Relaxed surfaces of GaVO4 (C2221)

Miller indices refer to the conventional cell with roughly a = 7.5 Å, b = 7.5 Å, c = 7.3 Å. A slab's termination, or an adsorbate's site, needn't be the most stable one. Unless it was free, the lattice is the bulk crystal's, which may come from another functional.

A (011) slab (6 Ga, 24 O and 6 V atoms), relaxed in r2SCAN with the first 16 atoms held:
36
Lattice="7.6476 0 0 0 10.6989 0 0 0 22.4038" pbc="T T F"
O 6.263 0.625 8.521
O 7.162 4.712 8.515
O 3.338 3.243 8.706
O 2.439 7.329 8.699
O 1.385 1.373 9.29
O 0.486 9.212 9.342
Ga 0 0.241 9.644
V 2.356 2.605 9.947
V 1.468 7.954 9.947
Ga 0 4.968 10.251
O 1.385 3.836 10.605
O 0.486 6.696 10.552
O 3.338 1.967 11.188
O 2.439 8.579 11.195
O 7.162 0.498 11.38
O 6.263 4.584 11.373
O 7.175 6.202 6.228
O 6.15 9.971 6.151
O 4.509 1.484 6.452
O 5.074 4.485 6.548
V 5.288 0.072 7.205
Ga 4.345 3.045 7.229
V 6.235 5.58 7.333
O 3.998 9.702 7.839
Ga 3.998 7.973 8.047
O 5.319 6.852 8.181
O 5.319 9.056 11.696
Ga 3.998 7.936 11.848
O 4.003 6.21 12.074
V 6.232 10.323 12.555
Ga 4.345 2.158 12.666
V 5.295 5.133 12.695
O 5.066 0.711 13.342
O 4.518 3.717 13.444
O 7.169 9.694 13.66
O 6.164 5.922 13.75

A (011) slab with H2O added as an adsorbate (6 Ga, 2 H, 25 O and 6 V atoms), relaxed in r2SCAN with the first 10 atoms held:
39
Lattice="7.6476 0 0 0 10.6989 0 0 0 22.4038" pbc="T T F"
O 7.175 6.202 6.229
O 6.15 9.971 6.153
O 4.509 1.484 6.453
O 5.074 4.485 6.549
V 5.288 0.072 7.206
Ga 4.345 3.045 7.23
V 6.235 5.58 7.335
O 3.998 9.702 7.841
Ga 3.998 7.973 8.048
O 5.319 6.852 8.182
O 2.319 7.351 8.336
O 6.294 0.65 8.502
O 7.189 4.703 8.494
O 3.387 3.163 8.747
O 1.484 1.26 9.451
O 0.537 9.185 9.544
Ga 7.62 0.223 9.637
V 1.577 7.865 9.805
V 2.426 2.533 10.03
Ga 0.006 4.906 10.228
O 0.72 6.584 10.486
O 1.393 3.734 10.602
O 2.893 8.332 10.803
O 6.913 0.523 11.3
O 3.432 1.952 11.316
O 6.205 4.639 11.264
O 5.615 8.769 12.019
Ga 4.026 7.929 12.183
O 4.121 6.189 12.518
V 6.374 10.217 12.596
Ga 4.541 2.018 12.718
V 5.467 5.069 12.78
O 5.014 0.437 13.402
O 4.897 3.53 13.514
O 7.624 9.86 13.538
O 3.199 9.06 13.57
H 2.242 9.245 13.567
H 3.705 9.909 13.637
O 6.537 5.74 13.729

A (011) slab with NH3 added as an adsorbate (6 Ga, 3 H, 1 N, 24 O and 6 V atoms), relaxed in r2SCAN with the first 10 atoms held:
40
Lattice="7.6476 0 0 0 10.6989 0 0 0 22.4038" pbc="T T F"
O 7.175 6.202 6.229
O 6.15 9.971 6.153
O 4.509 1.484 6.453
O 5.074 4.485 6.549
V 5.288 0.072 7.206
Ga 4.345 3.045 7.23
V 6.235 5.58 7.335
O 3.998 9.702 7.841
Ga 3.998 7.973 8.048
O 5.319 6.852 8.182
O 6.258 0.591 8.54
O 7.183 4.752 8.536
O 2.375 7.354 8.554
O 3.309 3.254 8.668
O 1.37 1.329 9.274
Ga 7.603 0.233 9.679
O 0.586 9.199 9.678
V 2.353 2.544 9.92
V 1.6 7.882 9.995
Ga 7.647 4.894 10.28
O 0.701 6.588 10.595
O 1.38 3.724 10.657
O 3.352 1.846 11.106
O 2.892 8.387 11.053
O 6.232 4.532 11.336
O 6.986 0.577 11.354
Ga 4.327 7.801 11.971
O 5.757 8.795 12.141
O 4.178 6.142 12.481
V 6.304 10.407 12.681
V 5.385 4.861 12.819
Ga 3.851 1.9 12.867
O 4.908 0.526 13.336
O 4.498 3.472 13.416
H 1.474 2.473 13.52
H 1.533 0.844 13.622
N 2.076 1.699 13.796
O 7.456 10.296 13.797
O 6.413 5.35 13.926
H 2.188 1.77 14.804

A (011) slab with NH3 added as an adsorbate (6 Ga, 3 H, 1 N, 24 O and 6 V atoms), relaxed in r2SCAN with the first 10 atoms held:
40
Lattice="7.6476 0 0 0 10.6989 0 0 0 22.4038" pbc="T T F"
O 7.175 6.202 6.229
O 6.15 9.971 6.153
O 4.509 1.484 6.453
O 5.074 4.485 6.549
V 5.288 0.072 7.206
Ga 4.345 3.045 7.23
V 6.235 5.58 7.335
O 3.998 9.702 7.841
Ga 3.998 7.973 8.048
O 5.319 6.852 8.182
O 2.331 7.328 8.338
O 6.289 0.67 8.498
O 7.18 4.701 8.502
O 3.376 3.159 8.741
O 0.475 9.158 9.429
O 1.494 1.239 9.466
Ga 7.619 0.208 9.617
V 1.536 7.874 9.768
V 2.425 2.528 10.03
Ga 0.003 4.907 10.233
O 0.697 6.594 10.485
O 1.388 3.727 10.6
O 2.792 8.426 10.792
O 6.954 0.458 11.297
O 3.448 1.968 11.315
O 6.228 4.632 11.307
O 5.45 8.847 12.067
Ga 3.878 7.973 12.201
O 4.048 6.202 12.378
V 6.331 10.234 12.614
Ga 4.543 2.096 12.726
V 5.399 5.134 12.753
O 5.121 0.582 13.45
O 4.789 3.633 13.527
H 1.892 9.073 13.493
O 7.548 9.778 13.568
O 6.388 5.874 13.747
N 2.874 8.844 13.705
H 3.353 9.718 13.928
H 2.867 8.275 14.547

A (011) slab (6 Ga, 24 O and 6 V atoms), relaxed in r2SCAN with the first 10 atoms held:
36
Lattice="7.6476 0 0 0 10.6989 0 0 0 22.4038" pbc="T T F"
O 7.175 6.202 6.229
O 6.15 9.971 6.153
O 4.509 1.484 6.453
O 5.074 4.485 6.549
V 5.288 0.072 7.206
Ga 4.345 3.045 7.23
V 6.235 5.58 7.335
O 3.998 9.702 7.841
Ga 3.998 7.973 8.048
O 5.319 6.852 8.182
O 6.262 0.655 8.522
O 7.171 4.679 8.486
O 3.375 3.192 8.727
O 2.443 7.347 8.71
O 1.436 1.32 9.424
O 0.456 9.2 9.448
Ga 7.595 0.258 9.672
V 2.401 2.575 10.008
V 1.404 7.906 9.971
Ga 7.595 4.868 10.232
O 0.431 6.627 10.486
O 1.413 3.81 10.59
O 3.397 1.993 11.289
O 6.195 4.425 11.282
O 2.412 8.45 11.261
O 7.041 0.483 11.379
O 5.285 8.962 11.771
Ga 3.973 7.823 11.891
O 4.028 6.098 12.149
V 6.204 10.251 12.584
V 5.364 5.039 12.682
Ga 4.415 2.102 12.758
O 5.065 0.619 13.435
O 4.679 3.647 13.549
O 6.346 5.855 13.611
O 7.216 9.638 13.63
